Relaxed structures from a DFT study of the gas-phase ligand exchange Ta(CH3)3Cl2 + AlH3 → TaH(CH3)2Cl2 + AlH2(CH3)

They can include metastable forms and fragments. Learned potentials proposed many of the starting structures.

A free molecule (2 C, 2 Cl, 7 H and 1 Ta atoms, singlet), relaxed in ωB97X-D3(BJ):
12
pbc="F F F"
Ta 0.46 0.248 0.324
C -0.885 -1.131 1.228
H -0.576 -1.264 2.282
H -1.919 -0.751 1.215
H -0.849 -2.113 0.73
C 0.181 0.753 -1.724
H -0.799 1.228 -1.891
H 0.97 1.476 -2.005
H 0.276 -0.132 -2.373
Cl -0.676 2.1 1.099
Cl 2.049 -1.363 -0.129
H 1.768 0.95 1.243

The products' complex (1 Al, 3 C, 2 Cl, 12 H and 1 Ta atoms, singlet), relaxed in ωB97X-D3(BJ):
19
pbc="F F F"
Ta 0.53 -0.746 -0.334
C 2.088 -0.397 -1.776
H 1.784 0.287 -2.584
H 3.006 0.003 -1.314
H 2.32 -1.385 -2.215
C -0.99 -1.557 -1.596
H -1.367 -0.733 -2.231
H -1.856 -2.036 -1.117
H -0.479 -2.291 -2.247
C -0.822 1.618 2.862
H -1.322 0.796 3.402
H -1.258 2.563 3.227
H 0.242 1.594 3.149
Cl 1.321 -2.713 0.497
Cl 0.771 1.793 -0.328
Al -1.061 1.426 0.942
H 0.499 -0.258 1.359
H -2.269 2.116 0.176
H -1.139 -0.079 0.127

The reactants' complex (1 Al, 3 C, 2 Cl, 12 H and 1 Ta atoms, singlet), relaxed in ωB97X-D3(BJ):
19
pbc="F F F"
Ta 0.455 0.479 -0.245
C 1.425 -0.875 1.108
H 1.069 -1.916 1.092
H 2.496 -0.855 0.839
H 1.321 -0.496 2.141
C -1.415 0.531 -1.302
H -1.903 -0.442 -1.462
H -2.13 1.187 -0.775
H -1.189 0.986 -2.283
C 1.111 -0.834 -1.801
H 0.568 -1.793 -1.723
H 2.191 -1.038 -1.717
H 0.915 -0.404 -2.797
Cl -0.254 2.285 1.57
Cl 1.869 2.185 -0.884
Al -1.549 0.559 2.131
H -3.059 0.847 1.764
H -0.872 -0.306 0.866
H -1.05 -0.098 3.478
